Relaxed surfaces of Mo6Hg (P4/nmm)

Miller indices refer to the conventional cell with roughly a = 3.2 Å, c = 23.3 Å. A slab's termination, or an adsorbate's site, needn't be the most stable one. Unless it was free, the lattice is the bulk crystal's, which may come from another functional.

A (001) slab (2 Hg and 12 Mo atoms), relaxed in r2SCAN:
14
Lattice="3.1532 0 0 0 3.1532 0 0 0 35.6035" pbc="T T F"
Hg 0.788 0.788 7.324
Mo 2.365 2.365 9.257
Mo 0.788 0.788 10.707
Mo 2.365 2.365 12.309
Mo 0.788 0.788 13.842
Mo 2.365 2.365 15.459
Mo 0.788 0.788 16.999
Mo 2.365 2.365 18.604
Mo 0.788 0.788 20.145
Mo 2.365 2.365 21.762
Mo 0.788 0.788 23.295
Mo 2.365 2.365 24.897
Mo 0.788 0.788 26.347
Hg 2.365 2.365 28.279

A (110) slab (10 Hg and 60 Mo atoms), relaxed in r2SCAN:
70
Lattice="4.4593 0 0 0 23.2715 0 0 0 23.4986" pbc="T T F"
Hg 2.23 10.562 6.921
Hg 0 12.709 6.921
Mo 2.23 0.799 7.384
Mo 0 2.331 7.385
Mo 2.23 3.927 7.388
Mo 0 5.454 7.402
Mo 2.23 7.023 7.36
Mo 0 16.248 7.36
Mo 2.23 17.818 7.402
Mo 0 19.345 7.388
Mo 2.23 20.941 7.385
Mo 0 22.473 7.384
Mo 0 8.513 7.578
Mo 2.23 14.758 7.578
Mo 2.23 8.603 9.271
Mo 0 14.668 9.271
Mo 0 0.783 9.509
Mo 2.23 2.359 9.514
Mo 0 3.924 9.522
Mo 2.23 5.51 9.493
Mo 0 17.761 9.493
Mo 2.23 19.347 9.522
Mo 0 20.912 9.514
Mo 2.23 22.488 9.509
Mo 0 7.056 9.561
Hg 0 10.625 9.576
Hg 2.23 12.646 9.576
Mo 2.23 16.216 9.561
Mo 2.23 0.816 11.749
Mo 0 2.326 11.749
Mo 2.23 3.963 11.749
Mo 0 5.453 11.749
Mo 2.23 7.136 11.749
Mo 0 8.51 11.749
Hg 2.23 10.4 11.749
Hg 0 12.871 11.749
Mo 2.23 14.761 11.749
Mo 0 16.136 11.749
Mo 2.23 17.819 11.749
Mo 0 19.308 11.749
Mo 2.23 20.946 11.749
Mo 0 22.456 11.749
Mo 0 7.056 13.938
Hg 0 10.625 13.922
Hg 2.23 12.646 13.922
Mo 2.23 16.216 13.938
Mo 0 0.783 13.99
Mo 2.23 2.359 13.985
Mo 0 3.924 13.976
Mo 2.23 5.51 14.005
Mo 0 17.761 14.005
Mo 2.23 19.347 13.976
Mo 0 20.912 13.985
Mo 2.23 22.488 13.99
Mo 2.23 8.603 14.227
Mo 0 14.668 14.227
Mo 0 8.513 15.921
Mo 2.23 14.758 15.921
Mo 2.23 0.799 16.115
Mo 0 2.331 16.114
Mo 2.23 3.927 16.11
Mo 0 5.454 16.097
Mo 2.23 7.023 16.139
Mo 0 16.248 16.139
Mo 2.23 17.818 16.097
Mo 0 19.345 16.11
Mo 2.23 20.941 16.114
Mo 0 22.473 16.115
Hg 2.23 10.562 16.578
Hg 0 12.709 16.578

A (102) slab (12 Hg and 72 Mo atoms), relaxed in r2SCAN:
84
Lattice="3.1532 0 0 0 24.1109 0 0 0 32.7401" pbc="T T F"
Mo 0.788 2.342 7.57
Mo 0.788 13.487 8.034
Mo 2.365 21.599 7.961
Mo 0.788 5.444 8.233
Hg 2.365 11.082 8.409
Mo 0.788 16.841 8.364
Mo 2.365 0.593 8.521
Hg 0.788 8.629 8.492
Mo 0.788 19.866 8.915
Mo 2.365 3.58 9.238
Mo 2.365 14.948 9.368
Mo 2.365 6.535 9.748
Mo 0.788 22.822 9.668
Mo 2.365 17.898 10.052
Mo 0.788 12.891 10.353
Mo 0.788 1.737 10.471
Mo 2.365 20.925 10.851
Mo 0.788 4.802 11.195
Mo 0.788 15.979 11.291
Hg 2.365 10.707 11.578
Mo 2.365 23.959 11.587
Hg 0.788 8.161 11.828
Mo 0.788 19.042 11.989
Mo 2.365 2.912 12.325
Mo 2.365 14.025 12.38
Mo 0.788 22.101 12.757
Mo 2.365 5.91 12.966
Mo 2.365 17.105 13.138
Mo 0.788 1.067 13.51
Mo 0.788 12.288 13.575
Mo 2.365 20.183 13.884
Mo 0.788 4.137 14.242
Mo 0.788 15.24 14.3
Hg 2.365 9.981 14.646
Mo 2.365 23.245 14.64
Hg 0.788 7.445 14.981
Mo 0.788 18.301 15.044
Mo 2.365 2.198 15.383
Mo 2.365 13.296 15.439
Mo 0.788 21.365 15.807
Mo 2.365 5.17 16.075
Mo 2.365 16.357 16.189
Mo 0.788 0.331 16.551
Mo 0.788 11.518 16.665
Mo 2.365 19.434 16.933
Mo 0.788 3.392 17.301
Mo 0.788 14.49 17.357
Mo 2.365 22.498 17.696
Hg 2.365 9.243 17.759
Hg 0.788 6.707 18.095
Mo 0.788 17.554 18.1
Mo 2.365 1.448 18.44
Mo 2.365 12.551 18.498
Mo 0.788 20.616 18.856
Mo 2.365 4.4 19.165
Mo 2.365 15.621 19.23
Mo 0.788 23.694 19.602
Mo 0.788 10.778 19.774
Mo 2.365 18.698 19.983
Mo 0.788 2.663 20.36
Mo 0.788 13.776 20.415
Mo 2.365 21.757 20.751
Hg 2.365 8.527 20.912
Hg 0.788 5.981 21.162
Mo 0.788 16.84 21.153
Mo 2.365 0.709 21.449
Mo 2.365 11.886 21.545
Mo 0.788 19.874 21.889
Mo 2.365 14.951 22.269
Mo 2.365 3.797 22.387
Mo 0.788 22.901 22.688
Mo 0.788 10.153 22.992
Mo 2.365 17.977 23.072
Mo 0.788 1.74 23.372
Mo 0.788 13.108 23.502
Mo 2.365 20.933 23.825
Hg 2.365 8.06 24.248
Mo 0.788 16.095 24.219
Hg 0.788 5.606 24.331
Mo 2.365 23.958 24.376
Mo 2.365 11.244 24.507
Mo 2.365 3.201 24.706
Mo 0.788 19.2 24.779
Mo 2.365 14.347 25.17

A (212) slab (16 Hg and 96 Mo atoms), relaxed in r2SCAN:
112
Lattice="7.0508 0 0 1.4102 23.4418 0 0 0 25.7331" pbc="T T F"
Hg 3.576 11.023 7.614
Mo 5.347 19.834 7.638
Mo 6.118 1.136 7.741
Hg 5.318 13.544 7.727
Mo 1.315 5.908 7.78
Mo 1.28 9.155 7.858
Mo 5.402 16.663 8.007
Mo 1.051 2.742 8.145
Mo 7.385 21.429 8.073
Mo 3.149 7.516 8.228
Mo 7.328 18.371 8.425
Mo 2.433 23.105 8.486
Mo 3.154 4.425 8.571
Hg 7.416 11.667 8.864
Mo 2.376 20.012 8.861
Mo 3.087 1.307 8.953
Mo 5.458 9.172 8.974
Hg 2.549 13.708 8.954
Mo 7.274 15.373 8.95
Mo 5.223 6.014 9.081
Mo 2.412 16.892 9.284
Mo 4.587 21.635 9.299
Mo 5.316 2.924 9.406
Mo 7.405 7.62 9.536
Mo 4.566 18.558 9.655
Mo 6.702 23.284 9.794
Mo 0.366 4.584 9.886
Mo 2.426 9.423 10.006
Mo 4.578 15.54 9.995
Mo 0.374 1.494 10.346
Mo 6.691 20.18 10.257
Mo 2.502 6.255 10.459
Hg 4.485 11.524 10.572
Mo 6.644 17.1 10.685
Mo 1.766 21.833 10.712
Mo 2.487 3.138 10.811
Mo 4.612 7.884 10.945
Hg 6.603 13.548 11.114
Mo 1.778 18.712 11.104
Mo 2.489 0.019 11.213
Mo 6.752 9.567 11.197
Mo 4.617 4.799 11.302
Mo 1.675 15.671 11.363
Mo 3.88 20.324 11.627
Mo 4.609 1.691 11.697
Mo 6.734 6.44 11.851
Hg 1.763 11.555 11.901
Mo 3.861 17.15 12.064
Mo 5.992 22.019 12.128
Mo 6.725 3.317 12.217
Mo 1.784 8.123 12.311
Hg 3.777 13.932 12.357
Mo 5.971 18.915 12.524
Mo 6.689 0.196 12.623
Mo 1.776 4.975 12.707
Mo 3.886 9.61 12.817
Mo 5.985 15.868 12.916
Mo 8.095 20.503 13.026
Mo 1.772 1.84 13.11
Mo 3.9 6.562 13.209
Hg 6.095 11.546 13.376
Mo 8.087 17.355 13.422
Mo 3.146 22.161 13.516
Mo 3.879 3.458 13.605
Mo 6.01 8.327 13.67
Hg 1.057 13.923 13.832
Mo 3.137 19.038 13.882
Mo 3.852 0.345 14.036
Mo 5.991 5.154 14.107
Mo 1.146 9.806 14.37
Mo 5.254 20.679 14.431
Mo 5.972 2.017 14.52
Mo 3.119 15.91 14.536
Mo 1.042 6.766 14.629
Hg 3.268 11.93 14.619
Mo 5.259 17.593 14.788
Mo 7.384 22.34 14.922
Mo 1.055 3.645 15.021
Mo 3.227 8.378 15.048
Hg 5.386 13.954 15.161
Mo 7.369 19.222 15.274
Mo 1.036 0.542 15.387
Mo 3.18 5.298 15.476
Mo 5.293 9.938 15.738
Mo 7.445 16.055 15.727
Mo 2.454 20.894 15.847
Mo 3.169 2.194 15.939
Mo 5.305 6.919 16.078
Mo 2.466 17.858 16.197
Mo 4.555 22.554 16.327
Mo 5.284 3.843 16.434
Mo 7.459 8.586 16.449
Mo 4.648 19.464 16.652
Mo 5.374 0.728 16.78
Mo 2.597 10.105 16.783
Hg 7.322 11.769 16.779
Mo 4.413 16.306 16.759
Mo 0.444 5.466 16.872
Hg 2.455 13.811 16.869
Mo 0.388 2.373 17.247
Mo 6.717 21.052 17.162
Mo 2.543 7.107 17.308
Mo 6.722 17.962 17.505
Mo 1.77 22.736 17.588
Mo 2.486 4.049 17.66
Mo 4.47 8.815 17.727
Mo 1.541 16.323 17.876
Mo 2.343 0.9 17.992
Hg 4.553 11.934 18.006
Mo 1.505 19.57 17.953
Mo 4.524 5.644 18.095
Hg 6.295 14.455 18.119

A (213) slab (16 Hg and 96 Mo atoms), relaxed in r2SCAN:
112
Lattice="7.0508 0 0 -1.4102 23.6529 0 0 0 25.5348" pbc="T T F"
Hg 0.719 11.395 7.555
Hg 2.528 13.88 7.608
Mo 4.611 21.847 7.56
Mo 3.281 4.668 7.741
Mo 2.57 17.142 7.727
Mo 5.451 9.516 7.934
Mo -0.389 23.468 7.914
Mo 5.271 6.269 8.071
Mo 4.587 18.769 8.085
Mo 3.205 1.522 8.248
Mo -0.399 20.433 8.403
Mo 0.376 7.986 8.453
Mo 5.24 3.204 8.586
Mo 4.422 15.847 8.69
Mo 1.676 22.131 8.744
Mo 0.277 4.899 8.949
Hg 4.654 12.119 8.85
Hg -0.264 14.225 8.851
Mo -0.45 17.357 8.949
Mo 2.614 9.652 9.03
Mo 5.255 0.139 9.082
Mo 2.459 6.531 9.296
Mo 1.762 19.077 9.277
Mo 0.352 1.807 9.492
Mo 4.584 8.161 9.75
Mo 1.801 16.08 9.747
Mo 3.869 20.741 9.692
Mo 2.482 3.484 9.854
Mo -0.363 9.936 10.045
Mo -1.031 22.407 10.11
Mo 4.613 5.161 10.323
Mo 3.848 17.679 10.346
Mo 2.487 0.421 10.475
Hg 1.651 12.112 10.504
Mo -0.305 6.855 10.683
Mo -1.047 19.327 10.678
Mo 4.603 2.108 10.893
Hg 3.823 14.159 10.983
Mo 1.806 8.529 11.142
Mo 1.066 20.97 11.097
Mo 5.93 16.318 11.154
Mo 6.73 3.773 11.268
Mo 3.865 10.217 11.26
Mo 3.193 22.682 11.466
Mo 1.803 5.453 11.658
Mo 1.047 17.828 11.662
Mo 6.709 0.682 11.865
Hg 5.996 12.168 11.861
Mo 3.907 7.121 12.115
Mo 3.173 19.611 12.094
Hg 0.968 14.598 12.187
Mo 1.774 2.365 12.275
Mo 6.012 8.838 12.458
Mo 5.265 21.232 12.483
Mo 3.877 4.013 12.671
Mo 3.148 16.597 12.651
Mo 1.083 10.335 12.884
Mo 0.353 22.919 12.864
Mo 6.017 5.7 13.051
Mo 5.27 18.094 13.077
Mo 3.867 0.914 13.26
Hg 3.263 12.334 13.348
Mo 1.058 7.321 13.441
Mo 0.324 19.811 13.42
Mo 5.982 2.597 13.67
Hg 5.285 14.764 13.674
Mo 3.184 9.103 13.872
Mo 2.427 21.479 13.877
Mo 1.038 4.249 14.069
Mo 0.366 16.714 14.275
Mo 4.551 23.159 14.267
Mo 3.165 5.962 14.438
Mo 5.352 10.613 14.381
Mo 2.424 18.403 14.393
Mo 1.038 1.171 14.642
Hg 0.408 12.773 14.551
Mo 5.278 7.605 14.856
Mo 4.535 20.076 14.852
Hg 2.58 14.82 15.031
Mo 3.154 2.858 15.06
Mo 0.383 9.253 15.189
Mo -0.383 21.771 15.212
Mo 5.262 4.525 15.425
Mo 4.593 16.996 15.489
Mo 1.748 23.447 15.681
Mo 0.361 6.19 15.843
Mo 2.429 10.851 15.787
Mo -0.354 18.771 15.785
Mo 5.288 1.472 16.043
Mo 1.772 20.4 16.239
Mo 2.469 7.855 16.258
Mo 0.385 3.14 16.453
Mo 1.617 17.28 16.505
Mo 4.681 9.574 16.586
Mo 3.953 22.033 16.586
Hg 4.494 12.707 16.684
Hg -0.424 14.813 16.684
Mo 2.555 4.801 16.791
Mo -0.192 11.085 16.845
Mo 0.4 0.075 16.949
Mo 4.629 6.499 17.132
Mo 3.854 18.945 17.082
Mo 2.436 1.757 17.287
Mo -0.356 8.162 17.45
Mo -1.04 20.663 17.463
Mo 4.619 3.464 17.621
Mo 5.83 17.416 17.601
Mo 1.661 9.789 17.808
Mo 0.95 22.263 17.794
Hg 1.703 13.051 17.927
Mo 6.67 5.085 17.975
Hg 3.512 15.537 17.98

A (103) slab (8 Hg and 48 Mo atoms), relaxed in r2SCAN with the first 21 atoms held:
56
Lattice="3.1532 0 0 0 25.1207 0 0 0 26.308" pbc="T T F"
Mo 0.788 10.981 11.13
Mo 0.788 2.714 11.173
Mo 2.365 15.81 11.391
Mo 0.788 20.818 11.725
Hg 2.365 8.555 11.846
Mo 2.365 0.63 12.028
Mo 0.788 13.804 12.277
Hg 0.788 5.879 12.46
Mo 2.365 18.737 12.581
Mo 0.788 23.744 12.914
Mo 2.365 11.72 13.132
Mo 2.365 3.454 13.176
Mo 0.788 16.716 13.461
Mo 2.365 21.651 13.766
Mo 0.788 1.527 14.094
Mo 0.788 9.793 14.051
Mo 2.365 14.623 14.312
Mo 0.788 19.631 14.646
Hg 2.365 7.368 14.767
Mo 2.365 24.564 14.949
Mo 0.788 12.616 15.199
Mo 2.365 13.973 7.482
Mo 0.788 19 7.813
Mo 2.365 23.945 8.127
Mo 0.788 12.238 8.186
Mo 0.788 3.844 8.466
Mo 2.365 17.121 8.507
Hg 2.365 9.737 8.786
Mo 0.788 22.078 8.819
Mo 2.365 1.838 9.132
Hg 0.788 7.051 9.202
Mo 0.788 15.014 9.332
Mo 2.365 19.954 9.643
Mo 0.788 24.925 9.978
Mo 2.365 4.693 10.122
Mo 2.365 12.906 10.261
Mo 0.788 17.894 10.551
Mo 2.365 22.84 10.87
Hg 0.788 4.778 15.367
Mo 2.365 17.563 15.492
Mo 0.788 22.517 15.814
Mo 2.365 10.55 15.957
Mo 2.365 2.418 16.217
Mo 0.788 15.473 16.414
Mo 2.365 20.449 16.719
Mo 0.788 0.238 16.966
Mo 0.788 8.89 17.184
Mo 2.365 13.382 17.172
Mo 0.788 18.336 17.537
Mo 0.788 11.228 17.935
Mo 2.365 23.303 17.876
Hg 2.365 6.601 18.093
Mo 2.365 16.446 18.227
Mo 2.365 1.532 18.441
Hg 0.788 4.016 18.373
Mo 0.788 21.442 18.546

A (111) slab (10 Hg and 60 Mo atoms), relaxed in r2SCAN:
70
Lattice="4.4593 0 0 2.2297 23.3781 0 0 0 25.4631" pbc="T T F"
Hg 4.462 12.202 7.355
Mo 4.46 15.849 7.724
Mo 2.23 14.306 7.873
Mo 2.231 17.401 7.893
Mo 4.46 18.921 8.02
Hg 4.458 9.444 8.243
Mo 2.23 20.518 8.161
Mo 4.459 22.044 8.314
Mo 4.459 0.266 8.458
Mo 2.229 1.785 8.612
Mo 4.459 3.396 8.757
Mo 2.229 4.914 8.934
Mo 4.459 6.512 9.055
Mo 2.229 7.892 9.347
Hg 2.231 11.875 9.518
Mo 4.46 14.13 9.509
Mo 2.23 15.633 9.905
Mo 4.46 17.173 9.975
Mo 2.23 18.744 10.145
Mo 4.46 20.302 10.279
Mo 2.23 21.861 10.424
Mo 2.229 0.044 10.571
Mo 4.459 1.603 10.722
Mo 2.229 3.164 10.882
Mo 4.459 4.717 11.025
Mo 2.229 6.278 11.226
Mo 4.459 7.775 11.239
Hg 2.229 9.78 11.515
Hg 4.461 11.967 11.688
Mo 2.232 13.896 11.895
Mo 4.46 15.325 12.06
Mo 2.23 16.99 12.219
Mo 4.46 18.48 12.363
Mo 2.23 20.107 12.512
Mo 4.459 21.613 12.656
Mo 2.23 23.229 12.807
Mo 2.229 1.357 12.951
Mo 4.459 2.984 13.1
Mo 2.229 4.474 13.244
Mo 4.459 6.139 13.403
Mo 2.227 7.569 13.568
Hg 4.458 9.498 13.775
Hg 2.23 11.684 13.948
Mo 4.459 13.69 14.224
Mo 2.23 15.186 14.237
Mo 4.46 16.748 14.438
Mo 2.23 18.3 14.581
Mo 4.46 19.862 14.741
Mo 2.23 21.42 14.892
Mo 4.459 22.981 15.039
Mo 4.459 1.163 15.184
Mo 2.229 2.72 15.318
Mo 4.459 4.291 15.488
Mo 2.229 5.831 15.558
Hg 2.228 9.589 15.945
Mo 4.459 7.334 15.955
Mo 2.23 13.572 16.116
Mo 4.46 14.952 16.408
Mo 2.23 16.55 16.529
Mo 4.46 18.068 16.706
Mo 2.23 19.679 16.851
Mo 4.459 21.198 17.005
Mo 2.23 22.798 17.149
Hg 4.461 12.02 17.22
Mo 2.229 0.947 17.302
Mo 4.459 2.543 17.443
Mo 2.229 4.063 17.57
Mo 2.23 7.159 17.59
Mo 4.459 5.615 17.739
Hg 4.457 9.262 18.108

A (112) slab (10 Hg and 60 Mo atoms), relaxed in r2SCAN with the first 30 atoms held:
70
Lattice="4.4593 0 0 0 23.6949 0 0 0 26.9237" pbc="T T F"
Mo 2.23 23.015 11.237
Hg 2.23 11.483 11.298
Mo 0 0.833 11.527
Mo 0 13.425 11.67
Mo 2.23 2.422 11.832
Mo 2.23 14.838 11.94
Mo 0 3.92 12.119
Mo 0 16.418 12.243
Mo 2.23 5.5 12.421
Mo 2.23 17.916 12.53
Mo 0 6.913 12.692
Mo 0 19.505 12.835
Hg 2.23 8.855 13.064
Mo 2.23 21.018 13.125
Mo 0 22.595 13.427
Hg 0 11.063 13.487
Mo 2.23 0.413 13.717
Mo 2.23 13.005 13.859
Mo 0 2.003 14.021
Mo 0 14.418 14.13
Mo 2.23 3.501 14.308
Mo 2.23 15.998 14.433
Mo 0 5.08 14.611
Mo 0 17.496 14.72
Mo 2.23 6.494 14.882
Mo 2.23 19.085 15.025
Hg 0 8.436 15.254
Mo 0 20.598 15.314
Mo 2.23 22.176 15.617
Hg 2.23 10.644 15.677
Mo 0 14.236 7.659
Mo 2.23 15.752 7.671
Mo 0 17.297 7.986
Mo 2.23 18.794 8.249
Mo 0 20.344 8.541
Mo 2.23 21.851 8.854
Hg 0 11.717 9.131
Mo 2.23 13.835 9.204
Mo 0 23.436 9.156
Mo 2.23 1.237 9.449
Mo 0 2.824 9.738
Mo 0 15.3 9.818
Hg 0 8.971 9.913
Mo 2.23 4.317 10.031
Mo 2.23 16.829 10.02
Mo 0 5.892 10.33
Mo 0 18.382 10.351
Mo 2.23 19.926 10.635
Mo 2.23 7.232 10.652
Mo 0 21.462 10.933
Mo 0 23.69 15.92
Mo 0 12.704 15.993
Mo 2.23 1.546 16.202
Mo 2.23 14.049 16.24
Mo 0 3.078 16.503
Mo 0 15.606 16.516
Mo 2.23 4.621 16.723
Mo 2.23 17.108 16.81
Mo 0 18.703 17.111
Mo 0 6.077 17.256
Mo 2.23 20.2 17.401
Hg 2.23 8.191 17.458
Mo 0 21.776 17.704
Mo 2.23 23.278 18.012
Hg 0 10.72 18.054
Mo 0 1.147 18.296
Mo 2.23 2.642 18.564
Mo 0 4.187 18.875
Mo 2.23 5.714 18.919
Hg 0 6.515 20.663

A (112) slab (16 Hg and 96 Mo atoms), relaxed in r2SCAN with the first 29 atoms held:
112
Lattice="4.4593 0 0 0 23.6949 0 0 0 33.4932" pbc="T T F"
Mo 0 5.08 14.611
Mo 0 17.496 14.72
Mo 2.23 6.494 14.882
Mo 2.23 19.085 15.025
Hg 0 8.436 15.254
Mo 0 20.598 15.314
Mo 2.23 22.176 15.617
Hg 2.23 10.644 15.677
Mo 0 23.689 15.907
Mo 0 12.585 16.049
Mo 2.23 1.583 16.211
Mo 2.23 13.999 16.32
Mo 0 3.081 16.498
Mo 0 15.579 16.623
Mo 2.23 4.661 16.801
Mo 2.23 17.076 16.91
Mo 0 6.074 17.072
Mo 0 18.666 17.214
Hg 2.23 8.016 17.444
Mo 2.23 20.179 17.504
Mo 0 21.756 17.807
Hg 0 10.224 17.867
Mo 2.23 23.269 18.096
Mo 2.23 12.166 18.239
Mo 0 1.163 18.401
Mo 0 13.579 18.51
Mo 2.23 2.661 18.688
Mo 2.23 15.159 18.813
Mo 0 4.241 18.991
Mo 0 14.298 7.653
Mo 2.23 15.796 7.683
Mo 0 17.32 8.013
Mo 2.23 18.807 8.263
Mo 0 20.358 8.554
Mo 2.23 21.859 8.845
Hg 0 11.789 9.053
Mo 0 23.419 9.139
Mo 2.23 13.869 9.188
Mo 2.23 1.224 9.425
Mo 0 2.795 9.726
Mo 0 15.306 9.84
Mo 2.23 4.279 10.035
Mo 2.23 16.837 10.055
Hg 0 9.104 10.154
Mo 0 5.836 10.276
Mo 0 18.388 10.377
Mo 2.23 19.923 10.648
Mo 2.23 7.221 10.769
Mo 0 21.47 10.942
Hg 2.23 11.387 11.059
Mo 2.23 23.001 11.228
Mo 0 0.85 11.526
Mo 2.23 2.379 11.832
Mo 0 13.378 11.784
Mo 2.23 14.832 11.955
Mo 0 3.925 12.111
Mo 0 16.43 12.282
Mo 2.23 5.438 12.453
Mo 0 6.994 12.476
Mo 2.23 17.932 12.563
Mo 0 19.517 12.849
Hg 2.23 8.97 13.066
Mo 2.23 21.021 13.135
Hg 0 10.963 13.449
Mo 0 22.6 13.431
Mo 2.23 0.408 13.723
Mo 2.23 12.965 13.679
Mo 0 1.996 14.034
Mo 0 14.408 14.14
Mo 2.23 3.481 14.323
Mo 2.23 15.979 14.443
Mo 0 16.655 19.09
Mo 2.23 5.678 19.419
Mo 2.23 18.252 19.393
Hg 0 7.657 19.668
Mo 0 19.748 19.687
Hg 2.23 9.675 20.016
Mo 2.23 21.33 19.983
Mo 0 22.829 20.269
Mo 2.23 0.724 20.566
Mo 0 11.641 20.686
Mo 2.23 13.213 20.681
Mo 0 2.225 20.857
Mo 0 14.726 21.001
Mo 2.23 3.825 21.173
Mo 2.23 16.27 21.287
Mo 0 5.265 21.373
Mo 0 17.803 21.596
Mo 2.23 19.339 21.893
Hg 2.23 7.239 22.063
Mo 0 20.881 22.18
Mo 2.23 11.377 22.329
Mo 2.23 22.422 22.474
Mo 0 0.267 22.748
Hg 0 9.447 22.852
Mo 0 12.822 22.892
Mo 2.23 1.8 23.051
Mo 2.23 14.399 23.091
Mo 0 3.349 23.284
Mo 0 15.871 23.398
Mo 2.23 17.433 23.7
Mo 2.23 4.758 23.893
Mo 0 18.937 23.984
Hg 0 6.811 24.076
Mo 2.23 20.483 24.282
Mo 0 21.986 24.568
Mo 2.23 23.536 24.853
Mo 0 1.326 25.11
Hg 2.23 12.279 25.067
Mo 2.23 2.84 25.457
Mo 0 4.344 25.534
Hg 2.23 5.055 27.347

A (112) slab (10 Hg and 60 Mo atoms), relaxed in r2SCAN with the first 32 atoms held:
70
Lattice="4.4593 0 0 0 23.6949 0 0 0 27.2958" pbc="T T F"
Hg 2.23 8.855 11.247
Mo 2.23 21.018 11.307
Mo 0 22.595 11.609
Hg 0 11.063 11.67
Mo 2.23 0.413 11.899
Mo 2.23 13.005 12.042
Mo 0 2.003 12.204
Mo 0 14.418 12.313
Mo 2.23 3.501 12.491
Mo 2.23 15.998 12.615
Mo 0 5.08 12.793
Mo 0 17.496 12.902
Mo 2.23 6.494 13.064
Mo 2.23 19.085 13.207
Hg 0 8.436 13.436
Mo 0 20.598 13.497
Mo 2.23 22.176 13.799
Hg 2.23 10.644 13.859
Mo 0 23.689 14.089
Mo 0 12.585 14.232
Mo 2.23 1.583 14.394
Mo 2.23 13.999 14.502
Mo 0 3.081 14.681
Mo 0 15.579 14.805
Mo 2.23 4.661 14.983
Mo 2.23 17.076 15.092
Mo 0 6.074 15.254
Mo 0 18.666 15.397
Hg 2.23 8.016 15.626
Mo 2.23 20.179 15.687
Hg 0 10.224 16.049
Mo 0 21.756 15.989
Hg 0 12.992 6.27
Mo 2.23 13.78 8.011
Mo 0 15.317 8.043
Mo 2.23 16.856 8.36
Mo 0 18.355 8.628
Mo 2.23 19.915 8.92
Mo 0 21.429 9.223
Hg 2.23 11.327 9.542
Mo 2.23 23.004 9.529
Mo 0 13.429 9.657
Mo 0 0.808 9.816
Mo 2.23 2.39 10.111
Mo 2.23 14.879 10.202
Mo 0 3.887 10.396
Mo 0 16.423 10.421
Mo 2.23 5.432 10.706
Mo 2.23 17.952 10.722
Mo 0 6.8 11.016
Mo 0 19.503 11.006
Mo 2.23 12.279 16.28
Mo 2.23 23.271 16.29
Mo 0 1.127 16.574
Mo 0 13.647 16.59
Mo 2.23 2.656 16.875
Mo 2.23 15.192 16.9
Mo 0 4.2 17.094
Mo 0 16.689 17.185
Mo 2.23 18.271 17.479
Mo 2.23 5.65 17.639
Hg 0 7.752 17.754
Mo 0 19.77 17.767
Mo 2.23 21.345 18.073
Mo 0 22.859 18.376
Mo 2.23 0.724 18.667
Mo 0 2.223 18.936
Mo 2.23 3.762 19.253
Mo 0 5.299 19.285
Hg 2.23 6.087 21.026
